Relaxed structures from a DFT study of the reaction AsH3(g) + H* → AsH2* + H2(g) (exchange with a surface group; the two bonds swap partners) at a surface Si atom at a step's edge on H-covered Si(001)-2×1 with unrebonded SB steps

They can include metastable forms and reference structures, such as a clean host or a free molecule. Learned potentials proposed many of the starting structures, and made any amorphous part.

A slab (AsH103Si204), relaxed in r2SCAN+rVV10 with the first 128 atoms held:
308
Lattice="15.3748 0 0 0 30.7495 0 0 0 27.5" pbc="T T F"
H 1.922 0.789 6
H 5.766 0.789 6
H 9.609 0.789 6
H 13.453 0.789 6
H 1.922 3.055 6
H 5.766 3.055 6
H 9.609 3.055 6
H 13.453 3.055 6
H 1.922 4.633 6
H 5.766 4.633 6
H 9.609 4.633 6
H 13.453 4.633 6
H 1.922 6.899 6
H 5.766 6.899 6
H 9.609 6.899 6
H 13.453 6.899 6
H 1.922 8.476 6
H 5.766 8.476 6
H 9.609 8.476 6
H 13.453 8.476 6
H 1.922 10.742 6
H 5.766 10.742 6
H 9.609 10.742 6
H 13.453 10.742 6
H 1.922 12.32 6
H 5.766 12.32 6
H 9.609 12.32 6
H 13.453 12.32 6
H 1.922 14.586 6
H 5.766 14.586 6
H 9.609 14.586 6
H 13.453 14.586 6
H 1.922 16.164 6
H 5.766 16.164 6
H 9.609 16.164 6
H 13.453 16.164 6
H 1.922 18.43 6
H 5.766 18.43 6
H 9.609 18.43 6
H 13.453 18.43 6
H 1.922 20.007 6
H 5.766 20.007 6
H 9.609 20.007 6
H 13.453 20.007 6
H 1.922 22.273 6
H 5.766 22.273 6
H 9.609 22.273 6
H 13.453 22.273 6
H 1.922 23.851 6
H 5.766 23.851 6
H 9.609 23.851 6
H 13.453 23.851 6
H 1.922 26.117 6
H 5.766 26.117 6
H 9.609 26.117 6
H 13.453 26.117 6
H 1.922 27.695 6
H 5.766 27.695 6
H 9.609 27.695 6
H 13.453 27.695 6
H 1.922 29.961 6
H 5.766 29.961 6
H 9.609 29.961 6
H 13.453 29.961 6
Si 1.922 1.922 6.968
Si 5.766 1.922 6.968
Si 9.609 1.922 6.968
Si 13.453 1.922 6.968
Si 1.922 5.766 6.968
Si 5.766 5.766 6.968
Si 9.609 5.766 6.968
Si 13.453 5.766 6.968
Si 1.922 9.609 6.968
Si 5.766 9.609 6.968
Si 9.609 9.609 6.968
Si 13.453 9.609 6.968
Si 1.922 13.453 6.968
Si 5.766 13.453 6.968
Si 9.609 13.453 6.968
Si 13.453 13.453 6.968
Si 1.922 17.297 6.968
Si 5.766 17.297 6.968
Si 9.609 17.297 6.968
Si 13.453 17.297 6.968
Si 1.922 21.14 6.968
Si 5.766 21.14 6.968
Si 9.609 21.14 6.968
Si 13.453 21.14 6.968
Si 1.922 24.984 6.968
Si 5.766 24.984 6.968
Si 9.609 24.984 6.968
Si 13.453 24.984 6.968
Si 1.922 28.828 6.968
Si 5.766 28.828 6.968
Si 9.609 28.828 6.968
Si 13.453 28.828 6.968
Si 0 1.922 8.327
Si 3.844 1.922 8.327
Si 7.687 1.922 8.327
Si 11.531 1.922 8.327
Si 0 5.766 8.327
Si 3.844 5.766 8.327
Si 7.687 5.766 8.327
Si 11.531 5.766 8.327
Si 0 9.609 8.327
Si 3.844 9.609 8.327
Si 7.687 9.609 8.327
Si 11.531 9.609 8.327
Si 0 13.453 8.327
Si 3.844 13.453 8.327
Si 7.687 13.453 8.327
Si 11.531 13.453 8.327
Si 0 17.297 8.327
Si 3.844 17.297 8.327
Si 7.687 17.297 8.327
Si 11.531 17.297 8.327
Si 0 21.14 8.327
Si 3.844 21.14 8.327
Si 7.687 21.14 8.327
Si 11.531 21.14 8.327
Si 0 24.984 8.327
Si 3.844 24.984 8.327
Si 7.687 24.984 8.327
Si 11.531 24.984 8.327
Si 0 28.828 8.327
Si 3.844 28.828 8.327
Si 7.687 28.828 8.327
Si 11.531 28.828 8.327
Si 0 0.002 9.624
Si 3.844 0.002 9.624
Si 7.688 0.002 9.624
Si 11.531 0.002 9.624
Si 0 7.686 9.625
Si 3.844 7.686 9.625
Si 7.687 7.686 9.625
Si 11.531 7.686 9.625
Si 0.001 3.844 9.746
Si 3.843 3.844 9.746
Si 7.688 3.844 9.746
Si 11.53 3.844 9.746
Si 3.861 11.513 9.714
Si 7.67 11.514 9.714
Si 11.548 11.513 9.714
Si 15.358 11.513 9.714
Si 3.865 15.371 9.687
Si 7.665 15.371 9.687
Si 11.553 15.372 9.684
Si 15.353 15.373 9.684
Si 3.878 19.218 9.683
Si 7.653 19.218 9.683
Si 11.565 19.218 9.682
Si 15.341 19.218 9.682
Si 3.864 23.065 9.687
Si 7.667 23.065 9.686
Si 11.551 23.065 9.687
Si 15.355 23.065 9.687
Si 3.861 26.923 9.714
Si 7.67 26.923 9.715
Si 11.548 26.923 9.715
Si 15.358 26.923 9.715
Si 1.922 0.021 10.932
Si 5.766 0.006 10.932
Si 9.609 0.021 10.932
Si 13.453 0.006 10.932
Si 1.922 7.668 10.933
Si 5.766 7.681 10.934
Si 9.609 7.668 10.933
Si 13.453 7.681 10.932
Si 1.92 15.332 10.989
Si 9.611 15.332 10.989
Si 1.922 19.218 10.954
Si 9.609 19.218 10.954
Si 1.922 23.109 10.995
Si 9.609 23.109 10.995
Si 1.921 11.445 11.051
Si 9.61 11.444 11.051
Si 5.766 11.517 11.141
Si 13.453 11.518 11.139
Si 5.765 15.381 11.105
Si 13.453 15.386 11.099
Si 5.765 19.215 11.127
Si 13.453 19.218 11.124
Si 5.766 23.05 11.1
Si 13.453 23.051 11.1
Si 5.766 26.918 11.14
Si 13.453 26.919 11.14
Si 1.922 26.993 11.053
Si 9.609 26.994 11.053
Si 1.922 3.844 11.154
Si 5.766 3.844 11.151
Si 9.609 3.844 11.154
Si 13.453 3.844 11.151
Si 1.919 13.389 12.326
Si 9.615 13.389 12.325
Si 1.923 17.286 12.268
Si 9.609 17.287 12.268
Si 1.922 21.15 12.268
Si 9.609 21.15 12.268
Si 1.922 25.054 12.335
Si 9.609 25.054 12.335
Si 1.922 1.831 12.416
Si 5.766 1.825 12.411
Si 9.609 1.831 12.416
Si 13.453 1.826 12.411
Si 1.922 5.857 12.417
Si 5.766 5.862 12.412
Si 9.609 5.857 12.417
Si 13.453 5.862 12.412
Si 1.922 9.49 12.399
Si 5.766 9.503 12.41
Si 9.61 9.489 12.399
Si 13.453 9.503 12.407
Si 1.922 28.949 12.399
Si 5.766 28.934 12.407
Si 9.609 28.949 12.399
Si 13.453 28.935 12.408
Si 5.763 13.474 12.504
Si 13.453 13.481 12.494
Si 5.765 17.29 12.525
Si 13.453 17.294 12.521
Si 5.766 21.14 12.522
Si 13.453 21.142 12.522
Si 5.766 24.954 12.496
Si 13.453 24.955 12.496
Si -0.001 1.21 13.629
Si 3.845 1.21 13.629
Si 7.687 1.21 13.629
Si 11.532 1.21 13.629
Si -0.001 6.478 13.629
Si 3.845 6.478 13.63
Si 7.687 6.478 13.63
Si 11.532 6.478 13.629
Si 0 8.89 13.624
Si 3.842 8.89 13.625
Si 7.689 8.89 13.625
Si 11.531 8.89 13.624
Si 0 29.548 13.624
Si 3.843 29.548 13.624
Si 7.688 29.548 13.624
Si 11.531 29.548 13.624
Si 0.071 13.48 13.764
Si 3.762 13.472 13.767
Si 7.768 13.478 13.761
Si 11.461 13.48 13.765
Si 0.111 17.296 13.76
Si 3.732 17.29 13.765
Si 7.799 17.292 13.763
Si 11.421 17.297 13.761
Si 0.111 21.138 13.761
Si 3.733 21.135 13.762
Si 7.798 21.136 13.762
Si 11.42 21.138 13.761
Si 0.071 24.956 13.769
Si 3.773 24.954 13.769
Si 7.758 24.955 13.769
Si 11.46 24.956 13.769
H 3.712 12.242 14.617
H 7.82 12.249 14.614
H 0.093 12.261 14.633
H 11.44 12.26 14.633
H 0.087 26.173 14.641
H 3.757 26.17 14.642
H 7.774 26.171 14.641
H 11.444 26.172 14.641
H 3.847 1.738 15.025
H 7.684 1.738 15.025
H 11.534 1.738 15.025
H 15.371 1.739 15.025
H 3.847 5.951 15.027
H 7.683 5.951 15.027
H 11.534 5.951 15.026
H 15.372 5.95 15.026
H 0.007 9.42 15.019
H 3.834 9.42 15.021
H 7.701 9.419 15.021
H 11.523 9.42 15.019
Si 0.712 15.386 14.995
Si 3.123 15.378 15
Si 8.408 15.381 14.999
Si 10.819 15.386 14.996
Si 0.717 19.217 14.979
Si 3.125 19.214 14.98
Si 8.406 19.215 14.98
Si 10.814 19.217 14.979
Si 0.716 23.048 14.996
Si 3.128 23.046 14.996
Si 8.404 23.047 14.996
Si 10.815 23.048 14.996
H 0.008 29.019 15.019
H 3.835 29.018 15.019
H 7.695 29.018 15.019
H 11.523 29.018 15.019
H 5.664 11.381 16.098
H 5.788 13.547 16.281
H 0.169 15.407 16.385
H 3.659 15.396 16.394
H 7.874 15.399 16.392
H 11.356 15.404 16.388
H 0.18 19.217 16.372
H 3.66 19.216 16.373
H 7.87 19.216 16.373
H 11.351 19.217 16.372
H 0.18 23.03 16.389
H 3.663 23.029 16.389
H 7.868 23.03 16.389
H 11.351 23.03 16.389
As 6.124 12.357 17.165
H 4.744 12.39 17.797

A slab (AsH103Si204), relaxed in r2SCAN+rVV10 with the first 128 atoms held:
308
Lattice="15.3748 0 0 0 30.7495 0 0 0 27.5" pbc="T T F"
H 1.922 0.789 6
H 5.766 0.789 6
H 9.609 0.789 6
H 13.453 0.789 6
H 1.922 3.055 6
H 5.766 3.055 6
H 9.609 3.055 6
H 13.453 3.055 6
H 1.922 4.633 6
H 5.766 4.633 6
H 9.609 4.633 6
H 13.453 4.633 6
H 1.922 6.899 6
H 5.766 6.899 6
H 9.609 6.899 6
H 13.453 6.899 6
H 1.922 8.476 6
H 5.766 8.476 6
H 9.609 8.476 6
H 13.453 8.476 6
H 1.922 10.742 6
H 5.766 10.742 6
H 9.609 10.742 6
H 13.453 10.742 6
H 1.922 12.32 6
H 5.766 12.32 6
H 9.609 12.32 6
H 13.453 12.32 6
H 1.922 14.586 6
H 5.766 14.586 6
H 9.609 14.586 6
H 13.453 14.586 6
H 1.922 16.164 6
H 5.766 16.164 6
H 9.609 16.164 6
H 13.453 16.164 6
H 1.922 18.43 6
H 5.766 18.43 6
H 9.609 18.43 6
H 13.453 18.43 6
H 1.922 20.007 6
H 5.766 20.007 6
H 9.609 20.007 6
H 13.453 20.007 6
H 1.922 22.273 6
H 5.766 22.273 6
H 9.609 22.273 6
H 13.453 22.273 6
H 1.922 23.851 6
H 5.766 23.851 6
H 9.609 23.851 6
H 13.453 23.851 6
H 1.922 26.117 6
H 5.766 26.117 6
H 9.609 26.117 6
H 13.453 26.117 6
H 1.922 27.695 6
H 5.766 27.695 6
H 9.609 27.695 6
H 13.453 27.695 6
H 1.922 29.961 6
H 5.766 29.961 6
H 9.609 29.961 6
H 13.453 29.961 6
Si 1.922 1.922 6.968
Si 5.766 1.922 6.968
Si 9.609 1.922 6.968
Si 13.453 1.922 6.968
Si 1.922 5.766 6.968
Si 5.766 5.766 6.968
Si 9.609 5.766 6.968
Si 13.453 5.766 6.968
Si 1.922 9.609 6.968
Si 5.766 9.609 6.968
Si 9.609 9.609 6.968
Si 13.453 9.609 6.968
Si 1.922 13.453 6.968
Si 5.766 13.453 6.968
Si 9.609 13.453 6.968
Si 13.453 13.453 6.968
Si 1.922 17.297 6.968
Si 5.766 17.297 6.968
Si 9.609 17.297 6.968
Si 13.453 17.297 6.968
Si 1.922 21.14 6.968
Si 5.766 21.14 6.968
Si 9.609 21.14 6.968
Si 13.453 21.14 6.968
Si 1.922 24.984 6.968
Si 5.766 24.984 6.968
Si 9.609 24.984 6.968
Si 13.453 24.984 6.968
Si 1.922 28.828 6.968
Si 5.766 28.828 6.968
Si 9.609 28.828 6.968
Si 13.453 28.828 6.968
Si 0 1.922 8.327
Si 3.844 1.922 8.327
Si 7.687 1.922 8.327
Si 11.531 1.922 8.327
Si 0 5.766 8.327
Si 3.844 5.766 8.327
Si 7.687 5.766 8.327
Si 11.531 5.766 8.327
Si 0 9.609 8.327
Si 3.844 9.609 8.327
Si 7.687 9.609 8.327
Si 11.531 9.609 8.327
Si 0 13.453 8.327
Si 3.844 13.453 8.327
Si 7.687 13.453 8.327
Si 11.531 13.453 8.327
Si 0 17.297 8.327
Si 3.844 17.297 8.327
Si 7.687 17.297 8.327
Si 11.531 17.297 8.327
Si 0 21.14 8.327
Si 3.844 21.14 8.327
Si 7.687 21.14 8.327
Si 11.531 21.14 8.327
Si 0 24.984 8.327
Si 3.844 24.984 8.327
Si 7.687 24.984 8.327
Si 11.531 24.984 8.327
Si 0 28.828 8.327
Si 3.844 28.828 8.327
Si 7.687 28.828 8.327
Si 11.531 28.828 8.327
Si 0 0.002 9.624
Si 3.844 0.002 9.624
Si 7.688 0.002 9.624
Si 11.531 0.002 9.624
Si 0 7.686 9.625
Si 3.844 7.686 9.625
Si 7.687 7.686 9.625
Si 11.531 7.686 9.625
Si 0.001 3.844 9.746
Si 3.843 3.844 9.746
Si 7.688 3.844 9.746
Si 11.53 3.844 9.746
Si 3.861 11.513 9.714
Si 7.67 11.513 9.714
Si 11.548 11.513 9.714
Si 15.358 11.513 9.714
Si 3.866 15.371 9.687
Si 7.666 15.371 9.687
Si 11.553 15.373 9.684
Si 15.353 15.373 9.684
Si 3.878 19.218 9.682
Si 7.653 19.218 9.682
Si 11.565 19.218 9.682
Si 15.341 19.218 9.682
Si 3.864 23.065 9.687
Si 7.667 23.065 9.687
Si 11.551 23.065 9.687
Si 15.355 23.065 9.687
Si 3.861 26.923 9.715
Si 7.67 26.923 9.715
Si 11.548 26.923 9.715
Si 15.358 26.923 9.715
Si 1.922 0.021 10.932
Si 5.766 0.006 10.932
Si 9.609 0.021 10.932
Si 13.453 0.006 10.932
Si 1.922 7.668 10.933
Si 5.766 7.681 10.934
Si 9.609 7.668 10.933
Si 13.453 7.681 10.932
Si 1.92 15.332 10.988
Si 9.611 15.333 10.988
Si 1.922 19.219 10.954
Si 9.609 19.218 10.954
Si 1.922 23.109 10.995
Si 9.609 23.109 10.995
Si 1.921 11.444 11.051
Si 9.61 11.445 11.051
Si 5.766 11.516 11.141
Si 13.453 11.518 11.139
Si 5.766 15.38 11.105
Si 13.453 15.385 11.099
Si 5.766 19.216 11.126
Si 13.453 19.218 11.125
Si 5.766 23.05 11.1
Si 13.453 23.051 11.1
Si 5.766 26.918 11.14
Si 13.453 26.919 11.14
Si 1.922 26.994 11.053
Si 9.609 26.994 11.053
Si 1.922 3.844 11.154
Si 5.766 3.844 11.152
Si 9.609 3.844 11.154
Si 13.453 3.844 11.151
Si 1.917 13.389 12.324
Si 9.613 13.391 12.323
Si 1.921 17.286 12.268
Si 9.609 17.286 12.268
Si 1.922 21.15 12.268
Si 9.609 21.15 12.268
Si 1.922 25.054 12.335
Si 9.609 25.054 12.335
Si 1.922 1.831 12.416
Si 5.766 1.825 12.411
Si 9.609 1.831 12.416
Si 13.453 1.826 12.411
Si 1.922 5.857 12.417
Si 5.766 5.862 12.413
Si 9.609 5.857 12.417
Si 13.453 5.862 12.412
Si 1.921 9.489 12.4
Si 5.766 9.503 12.411
Si 9.61 9.49 12.399
Si 13.453 9.503 12.407
Si 1.922 28.95 12.399
Si 5.766 28.934 12.408
Si 9.609 28.949 12.399
Si 13.453 28.935 12.408
Si 5.767 13.472 12.504
Si 13.453 13.48 12.494
Si 5.766 17.291 12.524
Si 13.452 17.294 12.521
Si 5.765 21.14 12.522
Si 13.453 21.142 12.522
Si 5.766 24.955 12.496
Si 13.453 24.955 12.496
Si -0.001 1.21 13.629
Si 3.845 1.21 13.629
Si 7.687 1.21 13.629
Si 11.532 1.21 13.629
Si -0.001 6.478 13.629
Si 3.844 6.478 13.63
Si 7.687 6.478 13.63
Si 11.532 6.478 13.629
Si 0 8.89 13.624
Si 3.842 8.89 13.625
Si 7.689 8.89 13.625
Si 11.531 8.89 13.624
Si 0 29.548 13.624
Si 3.843 29.548 13.624
Si 7.688 29.548 13.624
Si 11.531 29.548 13.624
Si 0.071 13.48 13.765
Si 3.762 13.477 13.762
Si 7.77 13.471 13.765
Si 11.459 13.48 13.764
Si 0.11 17.296 13.761
Si 3.732 17.292 13.762
Si 7.799 17.29 13.763
Si 11.42 17.296 13.761
Si 0.111 21.138 13.761
Si 3.733 21.136 13.761
Si 7.798 21.136 13.762
Si 11.42 21.138 13.761
Si 0.071 24.956 13.769
Si 3.773 24.955 13.769
Si 7.758 24.955 13.769
Si 11.46 24.956 13.769
H 3.709 12.248 14.615
H 7.827 12.24 14.612
H 0.093 12.26 14.632
H 11.436 12.26 14.631
H 0.087 26.173 14.641
H 3.757 26.171 14.641
H 7.774 26.171 14.642
H 11.444 26.172 14.641
H 3.847 1.738 15.025
H 7.684 1.738 15.025
H 11.534 1.738 15.025
H 15.371 1.738 15.025
H 15.372 5.95 15.026
H 3.846 5.95 15.027
H 7.685 5.95 15.026
H 11.534 5.95 15.026
H 0.008 9.419 15.02
H 3.832 9.421 15.021
H 7.698 9.421 15.021
H 11.524 9.419 15.019
Si 0.713 15.385 14.996
Si 3.123 15.382 14.998
Si 8.406 15.378 14.998
Si 10.817 15.384 14.996
Si 0.718 19.217 14.979
Si 3.125 19.215 14.979
Si 8.406 19.214 14.979
Si 10.813 19.216 14.979
Si 0.716 23.048 14.996
Si 3.128 23.047 14.996
Si 8.403 23.046 14.996
Si 10.815 23.048 14.996
H 0.008 29.019 15.019
H 3.836 29.018 15.019
H 7.695 29.018 15.019
H 11.523 29.019 15.019
H 5.841 11.202 16.112
H 5.771 13.374 16.232
H 0.175 15.403 16.388
H 3.659 15.401 16.39
H 7.871 15.399 16.392
H 11.355 15.402 16.388
H 0.181 19.217 16.372
H 3.661 19.216 16.372
H 7.87 19.216 16.373
H 11.35 19.216 16.372
H 0.18 23.03 16.389
H 3.663 23.03 16.389
H 7.868 23.029 16.389
H 11.351 23.03 16.389
As 5.462 12.22 17.171
H 6.878 12.238 17.72

A slab (AsH101Si204), relaxed in r2SCAN+rVV10 with the first 128 atoms held:
306
Lattice="15.3748 0 0 0 30.7495 0 0 0 27.5" pbc="T T F"
H 1.922 0.789 6
H 5.766 0.789 6
H 9.609 0.789 6
H 13.453 0.789 6
H 1.922 3.055 6
H 5.766 3.055 6
H 9.609 3.055 6
H 13.453 3.055 6
H 1.922 4.633 6
H 5.766 4.633 6
H 9.609 4.633 6
H 13.453 4.633 6
H 1.922 6.899 6
H 5.766 6.899 6
H 9.609 6.899 6
H 13.453 6.899 6
H 1.922 8.476 6
H 5.766 8.476 6
H 9.609 8.476 6
H 13.453 8.476 6
H 1.922 10.742 6
H 5.766 10.742 6
H 9.609 10.742 6
H 13.453 10.742 6
H 1.922 12.32 6
H 5.766 12.32 6
H 9.609 12.32 6
H 13.453 12.32 6
H 1.922 14.586 6
H 5.766 14.586 6
H 9.609 14.586 6
H 13.453 14.586 6
H 1.922 16.164 6
H 5.766 16.164 6
H 9.609 16.164 6
H 13.453 16.164 6
H 1.922 18.43 6
H 5.766 18.43 6
H 9.609 18.43 6
H 13.453 18.43 6
H 1.922 20.007 6
H 5.766 20.007 6
H 9.609 20.007 6
H 13.453 20.007 6
H 1.922 22.273 6
H 5.766 22.273 6
H 9.609 22.273 6
H 13.453 22.273 6
H 1.922 23.851 6
H 5.766 23.851 6
H 9.609 23.851 6
H 13.453 23.851 6
H 1.922 26.117 6
H 5.766 26.117 6
H 9.609 26.117 6
H 13.453 26.117 6
H 1.922 27.695 6
H 5.766 27.695 6
H 9.609 27.695 6
H 13.453 27.695 6
H 1.922 29.961 6
H 5.766 29.961 6
H 9.609 29.961 6
H 13.453 29.961 6
Si 1.922 1.922 6.968
Si 5.766 1.922 6.968
Si 9.609 1.922 6.968
Si 13.453 1.922 6.968
Si 1.922 5.766 6.968
Si 5.766 5.766 6.968
Si 9.609 5.766 6.968
Si 13.453 5.766 6.968
Si 1.922 9.609 6.968
Si 5.766 9.609 6.968
Si 9.609 9.609 6.968
Si 13.453 9.609 6.968
Si 1.922 13.453 6.968
Si 5.766 13.453 6.968
Si 9.609 13.453 6.968
Si 13.453 13.453 6.968
Si 1.922 17.297 6.968
Si 5.766 17.297 6.968
Si 9.609 17.297 6.968
Si 13.453 17.297 6.968
Si 1.922 21.14 6.968
Si 5.766 21.14 6.968
Si 9.609 21.14 6.968
Si 13.453 21.14 6.968
Si 1.922 24.984 6.968
Si 5.766 24.984 6.968
Si 9.609 24.984 6.968
Si 13.453 24.984 6.968
Si 1.922 28.828 6.968
Si 5.766 28.828 6.968
Si 9.609 28.828 6.968
Si 13.453 28.828 6.968
Si 0 1.922 8.327
Si 3.844 1.922 8.327
Si 7.687 1.922 8.327
Si 11.531 1.922 8.327
Si 0 5.766 8.327
Si 3.844 5.766 8.327
Si 7.687 5.766 8.327
Si 11.531 5.766 8.327
Si 0 9.609 8.327
Si 3.844 9.609 8.327
Si 7.687 9.609 8.327
Si 11.531 9.609 8.327
Si 0 13.453 8.327
Si 3.844 13.453 8.327
Si 7.687 13.453 8.327
Si 11.531 13.453 8.327
Si 0 17.297 8.327
Si 3.844 17.297 8.327
Si 7.687 17.297 8.327
Si 11.531 17.297 8.327
Si 0 21.14 8.327
Si 3.844 21.14 8.327
Si 7.687 21.14 8.327
Si 11.531 21.14 8.327
Si 0 24.984 8.327
Si 3.844 24.984 8.327
Si 7.687 24.984 8.327
Si 11.531 24.984 8.327
Si 0 28.828 8.327
Si 3.844 28.828 8.327
Si 7.687 28.828 8.327
Si 11.531 28.828 8.327
Si 0 0.002 9.624
Si 3.844 0.001 9.624
Si 7.688 0.001 9.624
Si 11.531 0.002 9.624
Si 0.003 7.686 9.625
Si 3.845 7.686 9.624
Si 7.689 7.685 9.624
Si 11.537 7.685 9.621
Si 0.002 3.843 9.745
Si 3.841 3.841 9.741
Si 7.689 3.842 9.743
Si 11.536 3.841 9.741
Si 3.866 11.513 9.722
Si 7.671 11.513 9.719
Si 11.543 11.514 9.721
Si 15.358 11.513 9.717
Si 3.857 15.374 9.682
Si 7.667 15.37 9.69
Si 11.539 15.368 9.696
Si 15.349 15.372 9.687
Si 3.877 19.22 9.681
Si 7.653 19.219 9.681
Si 11.568 19.22 9.679
Si 15.342 19.219 9.681
Si 3.864 23.066 9.686
Si 7.667 23.066 9.686
Si 11.553 23.066 9.685
Si 15.356 23.066 9.686
Si 3.861 26.924 9.714
Si 7.67 26.924 9.714
Si 11.549 26.924 9.713
Si 15.358 26.924 9.714
Si 1.922 0.021 10.932
Si 5.766 0.004 10.932
Si 9.61 0.018 10.931
Si 13.453 0.006 10.932
Si 1.925 7.667 10.933
Si 5.767 7.679 10.933
Si 9.616 7.655 10.924
Si 13.456 7.68 10.933
Si 9.612 19.223 10.946
Si 1.917 15.33 10.993
Si 9.597 15.308 11.02
Si 1.922 19.22 10.953
Si 1.922 23.111 10.994
Si 9.611 23.112 10.991
Si 9.61 26.995 11.05
Si 5.762 3.834 11.141
Si 9.616 3.83 11.142
Si 13.456 3.842 11.15
Si 1.923 11.444 11.055
Si 9.604 11.437 11.067
Si 13.451 11.518 11.144
Si 5.758 15.395 11.09
Si 13.447 15.386 11.101
Si 5.764 19.226 11.122
Si 13.455 19.223 11.122
Si 5.766 23.056 11.099
Si 13.454 23.054 11.098
Si 5.765 26.92 11.139
Si 13.454 26.92 11.139
Si 1.922 26.994 11.052
Si 1.922 3.842 11.153
Si 5.773 11.519 11.156
Si 1.918 13.386 12.334
Si 1.922 17.288 12.267
Si 9.613 17.294 12.26
Si 1.923 21.152 12.267
Si 9.611 21.155 12.265
Si 1.923 25.055 12.334
Si 9.611 25.057 12.33
Si 1.923 1.83 12.416
Si 5.766 1.822 12.41
Si 9.611 1.826 12.414
Si 13.454 1.824 12.411
Si 5.759 5.846 12.396
Si 9.624 5.837 12.398
Si 1.925 5.855 12.416
Si 13.457 5.859 12.41
Si 1.928 9.487 12.403
Si 5.778 9.492 12.422
Si 9.615 9.468 12.396
Si 13.455 9.5 12.411
Si 9.586 13.357 12.386
Si 1.923 28.949 12.399
Si 5.766 28.934 12.408
Si 9.61 28.948 12.4
Si 13.454 28.935 12.407
Si 5.759 13.503 12.494
Si 13.445 13.483 12.5
Si 5.762 17.304 12.515
Si 13.455 17.3 12.518
Si 5.766 21.149 12.521
Si 13.455 21.147 12.52
Si 5.766 24.96 12.495
Si 13.455 24.958 12.494
Si 0 1.209 13.628
Si 3.845 1.209 13.628
Si 7.687 1.21 13.627
Si 11.533 1.208 13.628
Si 7.693 6.421 13.599
Si 0.002 6.475 13.628
Si 3.849 6.47 13.628
Si 11.534 6.468 13.626
Si 7.704 8.815 13.607
Si 0.004 8.887 13.625
Si 3.849 8.882 13.629
Si 11.534 8.879 13.626
Si 0.001 29.547 13.624
Si 3.844 29.548 13.624
Si 7.688 29.548 13.624
Si 11.532 29.547 13.624
Si 7.799 17.355 13.743
Si 0.067 13.483 13.769
Si 3.768 13.485 13.768
Si 7.719 13.544 13.809
Si 11.459 13.483 13.79
Si 0.111 17.301 13.76
Si 3.733 17.301 13.761
Si 11.424 17.313 13.754
Si 0.112 21.143 13.76
Si 3.734 21.143 13.761
Si 11.422 21.15 13.758
Si 7.8 21.167 13.757
Si 0.072 24.96 13.768
Si 3.774 24.96 13.769
Si 7.76 24.974 13.765
Si 11.462 24.964 13.765
H 0.086 12.266 14.641
H 3.749 12.264 14.633
H 0.089 26.178 14.638
H 3.756 26.177 14.64
H 7.777 26.201 14.624
H 11.445 26.184 14.632
H 11.468 12.282 14.684
H 3.848 1.738 15.025
H 7.686 1.74 15.023
H 11.534 1.738 15.024
H 15.372 1.738 15.024
H 0 5.945 15.024
H 3.854 5.937 15.023
H 7.692 5.902 14.999
H 11.532 5.934 15.02
H 7.749 9.253 15.029
H 0.011 9.415 15.021
H 3.84 9.409 15.026
H 11.52 9.409 15.021
H 6.354 11.263 15.034
Si 0.714 15.391 14.995
Si 3.126 15.391 14.997
Si 10.82 15.411 14.992
Si 8.413 15.466 14.971
Si 0.718 19.222 14.978
Si 3.125 19.222 14.978
Si 10.815 19.232 14.976
Si 8.408 19.256 14.977
Si 0.717 23.052 14.996
Si 3.128 23.053 14.996
Si 8.406 23.072 14.995
Si 10.816 23.06 14.994
H 0.009 29.017 15.019
H 3.837 29.018 15.019
H 7.696 29.02 15.02
H 11.524 29.017 15.019
As 7.528 12.013 15.642
H 6.587 13.009 16.307
H 0.177 15.41 16.388
H 3.663 15.408 16.389
H 11.345 15.436 16.389
H 7.874 15.461 16.364
H 0.181 19.222 16.371
H 3.662 19.221 16.372
H 7.867 19.238 16.368
H 11.353 19.228 16.369
H 0.18 23.033 16.388
H 3.664 23.034 16.389
H 7.868 23.044 16.387
H 11.354 23.039 16.387
